Relaxed structures from a DFT study of interstitial O in amorphous In-Zn oxide (In:Zn = 1:5)

They can include metastable forms and reference structures, such as a clean host or a free molecule. Learned potentials proposed many of the starting structures, and made any amorphous part.

A periodic cell (In12O79Zn60), relaxed in r2SCAN:
151
Lattice="12.3083 0 0 0 12.3083 0 0 0 12.3083" pbc="T T T"
Zn 9.773 8.293 0.026
O 10.971 3.054 0.078
O 2.806 4.976 0.14
O 1.453 9.655 0.072
O 0.434 0.299 0.153
Zn 7.492 6.218 0.169
Zn 8.552 11.071 0.27
Zn 5.996 12.244 0.287
O 9.621 5.56 0.378
Zn 6.333 2.87 0.527
Zn 9.445 2.011 0.83
O 0.377 6.742 0.901
O 3.292 8.091 1.016
Zn 11.234 11.697 1.001
O 3.08 1.415 1.091
Zn 3.125 10.061 1.174
Zn 3.151 3.33 1.275
O 4.967 3.985 1.307
O 4.86 10.917 1.351
O 7.898 2.869 1.647
In 11.448 5.164 1.551
In 0.229 8.712 1.555
In 2.322 6.306 1.677
Zn 1.417 0.551 1.8
Zn 5.063 7.629 1.751
O 0.642 3.609 1.895
O 9.875 8.047 1.92
Zn 8.596 4.611 1.951
O 5.996 0.939 2.084
O 10.438 0.865 2.078
O 8.298 10.836 2.196
O 7.275 5.955 2.305
O 11.75 10.377 2.4
Zn 6.434 10.52 2.463
O 1.861 4.188 2.565
O 2.467 11.28 2.593
In 4.199 0.208 2.698
O 10.205 4.02 2.808
Zn 8.096 7.656 2.838
Zn 5.556 4.962 2.866
O 6.289 8.58 2.88
Zn 9.834 9.696 2.94
O 4.066 6.282 2.981
Zn 11.435 2.309 3.072
Zn 9.107 0.017 3.183
Zn 6.933 2.194 3.23
O 1.459 8.208 3.263
O 0.527 0.936 3.502
O 12.113 5.71 3.729
Zn 2.15 9.981 4.024
Zn 11.999 11.484 4.025
O 5.806 3.511 4.185
O 8.108 1.128 4.367
Zn 1.291 4.579 4.434
Zn 3.14 7.227 4.392
O 5.758 11.126 4.394
O 10.149 11.105 4.385
O 8.751 8.534 4.513
Zn 10.621 4.727 4.57
Zn 0.297 7.334 4.62
Zn 5.651 9.11 4.622
O 3.66 0.88 4.75
O 3.634 9.021 4.864
O 11.004 2.771 4.999
In 1.625 0.989 5.311
O 1.203 11.162 5.303
Zn 7.176 12.132 5.423
Zn 9.316 2.08 5.54
Zn 4.659 2.438 5.508
O 1.996 6.123 5.453
O 1.594 3.101 5.58
Zn 6.38 4.359 5.848
Zn 8.4 7.2 5.777
O 11.801 8.634 5.776
Zn 4.59 11.797 5.846
O 10.001 5.901 5.941
In 9.828 9.773 5.968
O 8.022 3.379 6.31
O 5.849 1.084 6.471
Zn 12.204 2.835 6.521
O 7.193 5.954 6.547
O 5.776 8.615 6.482
O 8.051 10.909 6.645
O 4.54 4.004 6.712
Zn 3.79 8.89 6.816
Zn 0.548 10.032 6.834
Zn 2.922 5.146 6.894
Zn 11.028 7.281 6.984
O 11.147 10.973 7.237
O 0.865 1.214 7.394
O 9.278 1.302 7.354
In 9.004 4.792 7.425
O 9.295 8.149 7.417
Zn 5.837 6.955 7.463
Zn 7.356 1.935 7.602
Zn 6.564 10.017 7.554
O 4.647 10.989 7.643
O 10.966 3.801 7.711
O 3.712 6.928 7.679
O 2.185 9.422 7.805
Zn 9.405 11.78 7.833
O 0.066 6.846 8.207
Zn 5.095 0.512 8.355
O 1.831 4.282 8.378
Zn 1.847 7.582 8.361
Zn 12.292 4.936 8.459
Zn 12.211 12.188 8.52
Zn 1.946 2.294 8.632
Zn 10.313 2.262 8.67
Zn 4.695 3.603 8.679
O 6.614 3.349 8.862
O 3.836 1.822 8.994
O 6.878 0.516 9.099
Zn 3.328 10.381 9.194
O 6.356 6.807 9.334
O 7.179 9.409 9.269
O 8.997 5.59 9.359
In 8.643 7.774 9.41
Zn 4.306 6.831 9.602
O 0.297 10.719 9.682
O 9.455 11.349 9.697
O 11.49 1.233 9.829
Zn 7.009 5.017 9.785
Zn 7.521 11.233 9.961
O 9.062 2.703 10.142
O 4.134 4.936 10.061
O 4.129 8.76 10.222
O 1.805 6.999 10.298
Zn 12.093 7.039 10.288
Zn 10.901 10.142 10.309
Zn 7.163 2.054 10.354
O 12.032 5.042 10.455
O 10.58 8.167 10.468
In 1.985 4.772 10.552
O 3.066 11.66 10.621
Zn 9.806 0.73 10.672
O 1.798 2.571 10.715
In 10.03 4.387 10.988
In 6.128 8.709 11.045
In 3.496 1.316 11.146
Zn 1.23 11.261 11.247
Zn 0.058 2.02 11.501
O 8.064 7.846 11.491
Zn 2.627 8.309 11.471
O 5.577 1.565 11.55
O 6.873 4.523 11.642
O 6.805 10.67 11.711
O 8.479 0.67 12.03
Zn 4.873 5.157 11.954
O 10.32 10.336 12.233
O 5.604 7.019 12.294

A periodic cell (In12O79Zn60), relaxed in HSE06:
151
Lattice="12.3083 0 0 0 12.3083 0 0 0 12.3083" pbc="T T T"
O 1.584 9.735 0.024
O 0.43 0.252 0.136
O 2.776 4.937 0.097
Zn 9.784 8.257 0.054
Zn 7.424 6.224 0.177
Zn 8.542 11.006 0.263
Zn 6.095 12.281 0.272
O 9.685 5.533 0.377
Zn 6.274 2.837 0.6
Zn 9.37 1.926 0.856
O 0.422 6.859 1.003
Zn 11.22 11.68 0.994
O 3.055 1.413 1.069
O 3.239 8.102 1.057
Zn 3.241 10.116 1.113
Zn 3.083 3.321 1.267
O 4.899 3.981 1.315
O 4.926 10.98 1.359
In 2.351 6.246 1.619
In 0.534 8.837 1.591
O 7.885 2.871 1.661
Zn 1.413 0.506 1.776
In 11.356 5.489 1.767
Zn 5.041 7.614 1.751
O 0.494 3.773 1.891
Zn 8.589 4.609 1.893
O 9.812 7.928 1.95
O 10.433 0.843 2.097
O 5.975 1.025 2.067
O 8.319 10.782 2.195
O 7.236 5.94 2.268
O 11.772 10.348 2.374
O 1.748 4.224 2.511
Zn 6.452 10.502 2.496
In 4.199 0.262 2.649
O 2.514 11.275 2.573
O 10.175 4.127 2.838
Zn 5.542 4.941 2.859
Zn 8.046 7.636 2.864
O 6.255 8.566 2.891
Zn 9.88 9.61 2.918
Zn 11.432 2.368 3.005
O 4.036 6.264 2.955
Zn 9.129 12.257 3.2
Zn 6.967 2.193 3.267
O 1.507 8.301 3.381
O 0.53 0.95 3.465
O 12.078 5.782 3.828
Zn 12.007 11.489 3.995
Zn 2.237 10.058 4.084
O 5.823 3.518 4.195
Zn 3.138 7.279 4.339
O 8.139 1.098 4.363
Zn 1.304 4.623 4.42
O 10.179 11.029 4.358
O 5.81 11.116 4.407
O 8.725 8.513 4.543
Zn 10.597 4.723 4.633
O 3.662 0.879 4.717
Zn 0.346 7.387 4.69
Zn 5.692 9.112 4.66
O 3.687 9.043 4.895
O 11.003 2.769 4.962
In 1.626 1.014 5.265
O 1.203 11.202 5.3
O 2.031 6.148 5.434
Zn 7.2 12.132 5.445
Zn 9.326 2.074 5.541
Zn 4.662 2.439 5.489
O 1.584 3.109 5.529
Zn 8.412 7.197 5.834
O 11.787 8.646 5.834
Zn 4.609 11.8 5.815
Zn 6.388 4.348 5.871
O 9.995 5.902 6.006
In 9.824 9.765 5.969
O 8.043 3.381 6.316
O 5.851 1.085 6.456
Zn 12.203 2.821 6.489
O 5.804 8.591 6.51
O 7.197 5.937 6.579
O 4.533 4.003 6.696
O 8.068 10.895 6.654
Zn 3.808 8.86 6.833
Zn 0.545 10.056 6.835
Zn 2.93 5.165 6.884
Zn 11.017 7.295 7.032
O 11.13 10.991 7.215
O 0.874 1.218 7.349
O 9.262 1.285 7.342
In 8.994 4.783 7.456
Zn 5.855 6.943 7.495
O 9.293 8.162 7.457
Zn 7.359 1.936 7.605
Zn 6.588 9.998 7.565
O 4.663 10.986 7.62
O 10.967 3.79 7.684
O 3.712 6.927 7.698
O 2.19 9.421 7.8
Zn 9.401 11.77 7.855
O 0.074 6.83 8.223
Zn 5.097 0.505 8.331
O 1.825 4.275 8.357
Zn 1.844 7.598 8.39
Zn 12.282 4.919 8.454
Zn 12.179 12.198 8.492
Zn 1.955 2.285 8.595
Zn 10.292 2.266 8.645
Zn 4.688 3.605 8.66
O 6.603 3.372 8.839
O 3.841 1.823 8.969
O 6.865 0.513 9.1
Zn 3.359 10.383 9.168
O 7.212 9.392 9.278
O 9.007 5.575 9.38
O 6.35 6.796 9.367
In 8.665 7.754 9.442
Zn 4.309 6.813 9.61
O 0.27 10.716 9.654
O 9.448 11.38 9.728
O 11.459 1.219 9.776
Zn 7.039 5.006 9.814
Zn 7.518 11.234 9.977
O 9.018 2.711 10.101
O 4.113 4.919 10.053
O 4.147 8.762 10.212
Zn 7.108 2.078 10.331
O 1.805 6.991 10.319
Zn 12.082 7.01 10.282
Zn 10.884 10.148 10.323
In 1.972 4.749 10.516
O 12.038 5.011 10.45
O 10.58 8.156 10.481
O 3.08 11.69 10.566
Zn 9.743 0.799 10.676
O 1.802 2.547 10.691
In 10.072 4.32 11.033
In 6.144 8.686 11.017
In 3.505 1.322 11.109
Zn 1.244 11.287 11.173
Zn 0.06 1.948 11.442
O 5.554 1.582 11.544
O 8.058 7.816 11.509
Zn 2.669 8.3 11.463
O 6.844 4.514 11.667
O 6.792 10.627 11.705
Zn 4.864 5.121 11.937
O 8.383 0.614 12.038
O 10.31 10.295 12.249
O 10.86 2.816 12.26
O 5.537 7.032 12.273

A periodic cell (In12O78Zn60), relaxed in r2SCAN:
150
Lattice="12.3083 0 0 0 12.3083 0 0 0 12.3083" pbc="T T T"
O 5.603 7.017 -0.001
Zn 9.783 8.23 0.036
O 0.411 0.294 0.145
O 2.849 5.048 0.064
O 1.434 9.663 0.076
O 11.141 3.131 0.177
Zn 7.476 6.202 0.212
Zn 8.552 11.049 0.273
Zn 6 12.233 0.287
O 9.708 5.563 0.436
Zn 6.285 2.858 0.619
Zn 9.483 2.043 0.81
O 0.356 6.757 0.837
O 3.292 8.121 1.015
Zn 11.222 11.672 0.995
O 3.019 1.482 1.115
Zn 3.102 10.08 1.183
Zn 2.977 3.432 1.332
O 4.873 3.951 1.348
O 4.836 10.959 1.362
In 0.18 8.696 1.547
In 11.656 5.034 1.576
In 2.315 6.322 1.644
O 7.934 2.896 1.655
Zn 1.385 0.527 1.795
Zn 5.052 7.64 1.751
Zn 8.717 4.617 1.947
O 9.867 8.071 1.934
O 10.364 0.811 2.06
O 6.002 0.981 2.083
O 8.257 10.812 2.191
O 1.494 4.369 2.275
O 7.329 5.917 2.32
O 11.749 10.38 2.405
Zn 6.391 10.515 2.477
O 2.458 11.313 2.599
In 4.175 0.282 2.666
O 10.338 3.909 2.788
Zn 5.561 4.961 2.846
Zn 8.098 7.65 2.844
O 6.287 8.571 2.885
Zn 9.819 9.702 2.949
O 4.083 6.296 2.959
Zn 11.214 2.136 3.229
Zn 6.966 2.216 3.243
O 1.443 8.222 3.248
Zn 9.029 12.288 3.182
O 0.474 0.962 3.481
O 12.019 5.749 3.737
Zn 2.144 9.984 4.01
Zn 11.988 11.46 4.037
O 5.823 3.519 4.188
Zn 1.303 4.563 4.219
O 8.106 1.126 4.391
Zn 3.138 7.227 4.363
O 5.766 11.116 4.415
O 10.129 11.108 4.384
O 8.734 8.539 4.529
Zn 10.617 4.704 4.58
Zn 0.3 7.334 4.613
Zn 5.654 9.099 4.63
O 3.658 0.894 4.743
O 3.627 9.021 4.852
O 10.935 2.748 5.083
In 1.614 1.016 5.284
O 1.201 11.184 5.289
O 1.989 6.072 5.36
Zn 7.164 12.126 5.447
Zn 4.685 2.432 5.505
O 1.548 3.132 5.475
Zn 9.261 2.052 5.635
Zn 6.375 4.376 5.845
Zn 8.393 7.198 5.785
O 11.803 8.643 5.776
Zn 4.58 11.799 5.843
O 9.976 5.882 5.95
In 9.823 9.773 5.974
O 7.987 3.375 6.357
O 5.847 1.078 6.49
Zn 12.225 2.883 6.53
O 5.768 8.616 6.492
O 7.184 5.959 6.564
O 4.537 3.997 6.706
O 8.055 10.912 6.667
Zn 2.897 5.129 6.825
Zn 3.781 8.89 6.805
Zn 0.548 10.045 6.827
Zn 11.025 7.27 6.962
O 11.152 11.004 7.216
O 0.88 1.244 7.377
O 9.253 1.312 7.449
O 9.301 8.148 7.422
In 8.985 4.795 7.452
Zn 5.822 6.954 7.473
O 3.691 6.926 7.647
Zn 6.564 10.01 7.564
O 4.651 10.995 7.649
Zn 7.328 1.936 7.659
O 10.958 3.807 7.731
O 2.186 9.443 7.796
Zn 9.412 11.775 7.852
O 0.063 6.861 8.197
O 1.82 4.276 8.333
Zn 1.841 7.599 8.338
Zn 5.097 0.502 8.38
Zn 12.289 4.957 8.445
Zn 12.22 12.208 8.504
Zn 1.974 2.296 8.626
Zn 10.303 2.302 8.732
Zn 4.724 3.607 8.665
O 6.64 3.355 8.92
O 3.855 1.833 9.006
O 6.87 0.529 9.154
Zn 3.337 10.392 9.198
O 6.346 6.815 9.345
O 7.191 9.404 9.277
O 8.997 5.588 9.389
In 8.657 7.77 9.417
Zn 4.284 6.841 9.584
O 0.29 10.735 9.671
O 9.459 11.324 9.71
O 11.498 1.235 9.839
Zn 7.005 5.035 9.838
O 4.152 4.942 10.017
Zn 7.518 11.228 9.97
O 4.132 8.769 10.217
O 9.115 2.727 10.264
O 1.825 7.023 10.269
Zn 12.123 7.05 10.307
Zn 10.914 10.123 10.321
Zn 7.191 2.07 10.421
O 12.066 5.051 10.441
In 2.015 4.789 10.499
O 10.591 8.153 10.478
O 3.063 11.685 10.624
Zn 9.832 0.685 10.686
O 1.817 2.588 10.707
In 10.092 4.43 11.038
In 6.135 8.682 11.041
In 3.507 1.342 11.167
Zn 1.231 11.259 11.239
Zn 0.087 2.012 11.476
O 8.07 7.806 11.497
Zn 2.625 8.324 11.472
O 5.58 1.565 11.586
O 6.835 4.516 11.69
O 6.804 10.654 11.721
O 8.511 0.668 12.043
Zn 4.86 5.142 11.962
O 10.317 10.309 12.236

A periodic cell (In12O79Zn60, charge -1, net moment 1 μB), relaxed in r2SCAN:
151
Lattice="12.3083 0 0 0 12.3083 0 0 0 12.3083" pbc="T T T"
Zn 9.804 8.225 0.047
O 2.815 5.014 0.1
O 1.519 9.691 0.051
O 0.44 0.259 0.156
Zn 7.421 6.23 0.179
Zn 8.559 11.008 0.253
Zn 6.121 12.297 0.28
O 9.759 5.509 0.376
Zn 6.282 2.898 0.556
Zn 9.261 1.883 0.935
O 0.432 6.794 0.935
O 3.289 8.114 1.042
Zn 11.229 11.679 1.002
O 3.063 1.455 1.093
Zn 3.186 10.102 1.141
O 4.914 3.998 1.318
O 4.891 10.982 1.332
O 0.159 3.297 1.413
Zn 3.023 3.386 1.374
In 0.381 8.753 1.578
O 7.847 2.93 1.682
In 11.535 5.238 1.678
In 2.406 6.29 1.724
Zn 5.096 7.68 1.742
Zn 1.409 0.556 1.797
Zn 8.636 4.66 1.891
O 9.824 8.007 1.939
O 10.4 0.812 2.095
O 6.02 0.969 2.093
O 8.315 10.819 2.188
O 7.268 5.972 2.251
O 11.766 10.358 2.396
Zn 6.438 10.575 2.482
In 4.189 0.271 2.643
O 2.073 4.445 2.645
O 2.489 11.287 2.582
O 10.171 4.081 2.838
Zn 8.075 7.665 2.845
Zn 11.439 2.336 2.939
Zn 5.536 4.973 2.866
O 6.314 8.634 2.872
Zn 9.861 9.659 2.928
O 4.216 6.416 3.036
Zn 9.098 12.272 3.231
Zn 6.934 2.217 3.271
O 1.502 8.244 3.334
O 0.523 0.935 3.491
O 12.107 5.709 3.784
Zn 2.195 10.016 4.046
Zn 12.005 11.485 4.015
O 5.795 3.525 4.195
O 8.113 1.123 4.374
Zn 1.389 4.574 4.386
Zn 3.177 7.253 4.418
O 5.814 11.122 4.418
O 10.166 11.055 4.385
O 8.73 8.518 4.546
Zn 10.617 4.708 4.605
Zn 5.691 9.107 4.635
O 3.662 0.88 4.723
Zn 0.348 7.323 4.666
O 11.033 2.742 4.945
O 3.675 9.066 4.893
In 1.624 1 5.296
O 1.202 11.171 5.308
Zn 9.347 2.084 5.516
Zn 4.632 2.447 5.495
O 2.001 6.165 5.474
Zn 7.193 12.144 5.466
O 1.623 3.113 5.591
Zn 8.395 7.179 5.803
O 11.802 8.621 5.804
Zn 4.598 11.791 5.815
Zn 6.374 4.35 5.862
O 9.987 5.881 5.976
In 9.824 9.755 5.985
O 8.028 3.366 6.295
O 5.833 1.093 6.466
Zn 12.216 2.847 6.48
O 5.804 8.606 6.496
O 7.186 5.934 6.579
O 4.518 4.012 6.698
O 8.067 10.909 6.675
Zn 3.81 8.907 6.837
Zn 0.544 10.033 6.837
Zn 2.899 5.15 6.894
Zn 11.026 7.258 6.994
O 9.27 1.275 7.313
O 11.136 10.96 7.251
O 0.868 1.205 7.372
O 9.299 8.137 7.437
In 8.991 4.758 7.453
Zn 5.825 6.945 7.473
Zn 7.361 1.93 7.597
Zn 6.578 10.012 7.569
O 4.645 10.978 7.624
O 10.968 3.782 7.682
O 3.714 6.937 7.686
O 2.181 9.419 7.808
Zn 9.413 11.775 7.879
O 0.057 6.819 8.227
Zn 5.069 0.508 8.336
O 1.822 4.274 8.384
Zn 1.831 7.583 8.363
Zn 12.276 4.907 8.472
Zn 12.205 12.184 8.522
Zn 10.346 2.208 8.616
Zn 1.918 2.276 8.639
Zn 4.664 3.604 8.657
O 6.583 3.373 8.825
O 3.821 1.823 8.987
O 6.85 0.512 9.083
Zn 3.321 10.381 9.195
O 6.354 6.828 9.347
O 7.229 9.427 9.279
O 8.99 5.579 9.373
In 8.658 7.759 9.428
Zn 4.296 6.834 9.609
O 0.292 10.697 9.674
O 11.529 1.243 9.791
Zn 6.986 5.023 9.784
O 9.482 11.45 9.766
O 8.995 2.708 10
O 4.138 4.937 10.039
Zn 7.549 11.267 9.986
O 4.126 8.767 10.215
Zn 7.111 2.071 10.319
O 1.794 7.002 10.297
Zn 12.08 7.006 10.31
Zn 10.889 10.166 10.331
In 1.979 4.768 10.549
O 12.017 4.998 10.469
O 10.586 8.166 10.48
O 3.068 11.687 10.597
O 1.801 2.566 10.718
Zn 9.806 0.899 10.75
In 10.005 4.325 10.986
In 6.138 8.705 11.019
In 3.502 1.335 11.157
Zn 1.237 11.27 11.217
O 5.569 1.6 11.548
O 8.07 7.813 11.509
Zn 2.642 8.28 11.485
Zn 0.104 2.011 11.557
O 6.871 4.53 11.644
O 6.803 10.639 11.706
O 8.329 0.624 12.022
Zn 4.832 5.149 11.959
O 10.675 2.647 12.12
O 5.557 7.039 12.268
O 10.326 10.301 12.251

A periodic cell (In12O79Zn60, charge -1, net moment 1 μB), relaxed in HSE06:
151
Lattice="12.3083 0 0 0 12.3083 0 0 0 12.3083" pbc="T T T"
Zn 9.781 8.263 0.045
O 1.565 9.711 0.038
O 0.439 0.243 0.144
O 2.805 4.985 0.078
Zn 7.374 6.243 0.182
Zn 6.118 0.001 0.272
Zn 8.54 11.037 0.262
O 9.785 5.467 0.375
Zn 6.266 2.885 0.58
Zn 9.266 1.879 0.928
O 0.443 6.812 1.011
Zn 11.235 11.666 1.002
O 3.057 1.442 1.081
O 3.237 8.104 1.076
Zn 3.223 10.117 1.123
O 4.901 4 1.317
O 4.909 10.999 1.341
Zn 3.03 3.368 1.37
O 0.148 3.368 1.497
In 0.521 8.777 1.604
O 7.851 2.923 1.677
In 11.493 5.303 1.736
In 2.413 6.231 1.697
Zn 5.068 7.67 1.749
Zn 1.409 0.545 1.784
Zn 8.622 4.659 1.874
O 9.764 7.988 1.929
O 10.402 0.81 2.094
O 5.993 1 2.091
O 7.246 5.97 2.235
O 8.312 10.822 2.19
O 11.784 10.325 2.371
Zn 6.441 10.567 2.503
In 4.182 0.285 2.626
O 2.059 4.418 2.631
O 2.508 11.284 2.578
Zn 8.042 7.668 2.85
O 10.143 4.126 2.865
Zn 5.531 4.962 2.868
O 6.284 8.631 2.879
Zn 9.873 9.635 2.905
Zn 11.421 2.334 2.971
O 4.191 6.395 3.02
Zn 9.119 12.254 3.239
Zn 6.949 2.212 3.273
O 1.515 8.286 3.398
O 0.523 0.92 3.482
O 12.107 5.717 3.815
Zn 12.02 11.459 3.993
Zn 2.237 10.046 4.076
O 5.812 3.526 4.204
O 8.126 1.113 4.371
Zn 1.407 4.584 4.382
Zn 3.167 7.274 4.385
O 10.186 11.019 4.365
O 5.832 11.12 4.431
Zn 10.617 4.717 4.63
O 8.717 8.512 4.557
O 3.66 0.876 4.709
Zn 0.364 7.326 4.69
Zn 5.703 9.114 4.656
O 11.021 2.744 4.946
O 3.696 9.069 4.912
In 1.626 1 5.273
O 1.205 11.182 5.308
Zn 9.335 2.088 5.527
Zn 4.636 2.448 5.482
O 2.023 6.167 5.468
Zn 7.203 12.149 5.473
O 1.616 3.095 5.563
Zn 8.411 7.181 5.83
O 11.79 8.617 5.818
Zn 4.608 11.798 5.808
Zn 6.381 4.342 5.88
O 9.993 5.89 6.006
In 9.821 9.75 5.973
O 8.04 3.375 6.321
O 5.835 1.094 6.461
Zn 12.22 2.831 6.468
O 5.814 8.601 6.513
O 7.192 5.93 6.582
O 4.52 4.008 6.696
O 8.078 10.9 6.671
Zn 3.815 8.889 6.847
Zn 0.54 10.029 6.825
Zn 2.916 5.166 6.896
Zn 11.018 7.28 7.026
O 11.126 10.955 7.235
O 0.882 1.198 7.343
O 9.258 1.266 7.31
In 8.999 4.769 7.46
Zn 5.843 6.942 7.481
O 9.293 8.151 7.458
Zn 7.362 1.935 7.613
Zn 6.594 10.005 7.575
O 4.65 10.982 7.62
O 10.977 3.787 7.663
O 3.717 6.94 7.701
O 2.181 9.419 7.811
Zn 9.413 11.768 7.878
O 0.062 6.821 8.236
Zn 5.076 0.508 8.328
O 1.823 4.274 8.376
Zn 1.834 7.595 8.392
Zn 12.278 4.907 8.468
Zn 12.195 12.183 8.496
Zn 10.323 2.228 8.595
Zn 1.929 2.276 8.61
Zn 4.662 3.601 8.657
O 6.574 3.371 8.834
O 3.822 1.819 8.976
O 6.846 0.509 9.087
Zn 3.342 10.384 9.186
O 7.24 9.422 9.288
O 9 5.579 9.372
O 6.36 6.819 9.353
In 8.658 7.75 9.439
Zn 4.317 6.83 9.613
O 11.521 1.249 9.734
O 0.274 10.707 9.668
Zn 7.014 5.011 9.795
O 9.478 11.48 9.771
O 8.986 2.737 9.98
O 4.123 4.936 10.034
Zn 7.553 11.27 9.998
O 4.137 8.769 10.221
Zn 7.097 2.065 10.322
O 1.787 6.997 10.315
Zn 12.064 6.998 10.298
Zn 10.873 10.18 10.331
In 1.978 4.761 10.531
O 12.02 4.989 10.461
O 10.575 8.172 10.479
O 3.073 11.701 10.579
Zn 9.789 0.939 10.74
O 1.806 2.56 10.701
In 10.038 4.294 10.999
In 6.146 8.71 11.012
In 3.497 1.338 11.135
Zn 1.246 11.267 11.192
O 5.542 1.607 11.548
Zn 0.094 1.948 11.468
O 8.055 7.802 11.504
Zn 2.664 8.267 11.491
O 6.845 4.537 11.653
O 6.792 10.633 11.704
Zn 4.83 5.135 11.948
O 8.288 0.643 12.013
O 10.679 2.583 12.073
O 10.296 10.316 12.247
O 5.517 7.065 12.257

A periodic cell (In12O79Zn60, charge -1, net moment 1 μB), relaxed in r2SCAN:
151
Lattice="12.3083 0 0 0 12.3083 0 0 0 12.3083" pbc="T T T"
O 9.593 5.553 0.043
O 0.521 0.059 0.068
O 2.335 4.486 0.077
Zn 7.717 6.015 0.059
O 2.045 9.559 0.143
Zn 6.047 0.066 0.304
Zn 8.379 11.071 0.313
Zn 6.295 2.964 0.62
O 12.172 6.886 0.677
O 3.093 1.31 0.817
Zn 9.36 2.022 0.887
Zn 11.226 11.644 0.927
Zn 3.46 10.398 1.012
Zn 3.18 3.148 1.241
O 4.864 4.141 1.226
In 1.263 5.404 1.543
O 5.12 11.012 1.492
O 2.437 7.195 1.585
In 0.739 8.629 1.586
Zn 1.575 0.454 1.684
O 7.967 3.054 1.723
O 11.805 3.984 1.792
In 10.578 5.908 1.813
Zn 5.405 7.187 1.832
O 9.776 7.953 1.835
O 7.102 6.205 1.876
O 10.461 0.853 2.04
O 5.877 1.247 1.996
O 11.857 10.248 2.192
O 8.353 10.777 2.24
O 2.65 11.315 2.606
Zn 7.671 4.639 2.817
Zn 6.539 10.378 2.778
Zn 11.561 2.329 2.873
O 2.588 4.293 2.875
Zn 8.131 7.555 2.911
Zn 9.973 9.597 2.882
In 4.417 0.175 2.981
O 6.35 8.512 2.962
Zn 4.58 4.654 3.102
Zn 7.005 2.128 3.244
Zn 9.207 12.248 3.212
O 0.619 0.979 3.335
O 9.282 5.501 3.411
O 12.241 5.79 3.621
O 4.6 6.538 3.596
Zn 2.835 7.267 3.6
O 1.31 8.522 3.606
Zn 12.151 11.45 3.777
O 6.14 3.804 3.979
Zn 2.305 10.13 4.106
O 8.157 1.068 4.339
O 10.345 11.051 4.286
Zn 1.487 4.657 4.419
O 5.673 11.299 4.358
O 8.964 8.509 4.474
O 3.604 1.271 4.566
Zn 10.658 4.902 4.615
Zn 5.473 7.99 4.593
O 10.945 2.947 4.726
Zn 0.261 7.347 4.784
O 3.634 9.018 5.001
In 1.653 1.087 5.221
O 1.212 11.292 5.234
Zn 9.333 2.141 5.438
O 2.023 6.371 5.448
Zn 7.021 12.224 5.47
O 1.489 3.188 5.598
Zn 4.643 2.36 5.679
Zn 6.423 4.43 5.815
Zn 8.54 7.211 5.78
Zn 4.803 10.331 5.843
O 11.765 8.665 5.884
In 9.867 9.823 5.917
O 8.102 3.448 6.244
O 10.234 6.009 6.15
O 6.037 8.599 6.3
Zn 12.096 2.887 6.408
O 6.016 1.265 6.466
Zn 2.864 8.007 6.532
O 8.124 10.991 6.538
O 4.578 4.023 6.613
O 7.275 6.002 6.559
Zn 0.568 10.11 6.683
Zn 2.924 5.133 6.84
O 0.803 1.181 7.297
O 9.403 1.363 7.252
Zn 11.015 7.484 7.278
O 11.167 10.973 7.286
In 9.066 4.822 7.418
Zn 5.872 7.045 7.493
O 9.231 8.268 7.458
Zn 6.842 9.883 7.496
Zn 7.477 2.029 7.597
O 3.909 6.738 7.553
O 11.039 3.809 7.737
O 2.103 9.377 7.724
O 4.893 10.93 7.668
Zn 9.4 11.849 7.794
Zn 5.17 0.498 8.119
O 1.791 4.295 8.261
Zn 1.955 2.259 8.436
Zn 12.295 5.149 8.391
O 0.045 7.047 8.477
Zn 12.247 12.052 8.518
Zn 10.457 2.198 8.637
Zn 4.709 3.662 8.635
O 3.891 1.847 8.799
O 6.628 3.431 8.8
O 6.924 0.595 9.043
Zn 3.577 10.278 8.995
Zn 1.123 8.51 9.201
O 6.455 6.887 9.34
O 7.243 9.436 9.28
O 9.03 5.54 9.364
In 8.597 7.721 9.45
Zn 3.813 6.909 9.48
O 9.406 11.378 9.647
Zn 7.007 5.083 9.72
O 11.467 1.008 9.794
O 0.326 10.344 9.753
Zn 7.438 11.281 9.923
O 4.046 4.994 10.042
O 9.084 2.613 10.057
O 4.111 8.741 10.099
Zn 7.088 2.132 10.309
Zn 10.764 10.123 10.281
In 1.925 4.621 10.411
O 12.061 4.962 10.402
O 3.106 11.628 10.392
O 1.762 2.391 10.454
O 1.835 7.062 10.522
O 10.504 8.143 10.515
Zn 9.677 0.722 10.684
In 10.131 4.244 10.903
Zn 12 6.884 10.875
In 6.041 8.667 10.932
In 3.542 1.28 10.95
Zn 1.436 11.04 11.198
Zn 0.155 1.747 11.362
O 5.575 1.664 11.512
O 6.731 4.538 11.556
O 7.889 7.824 11.552
O 6.697 10.716 11.64
Zn 4.845 5.219 11.879
Zn 2.978 7.775 11.979
O 8.363 0.703 12.103
O 10.96 2.711 12.195
O 10.152 10.407 12.178
O 4.89 7.246 12.28
Zn 9.632 8.43 12.294
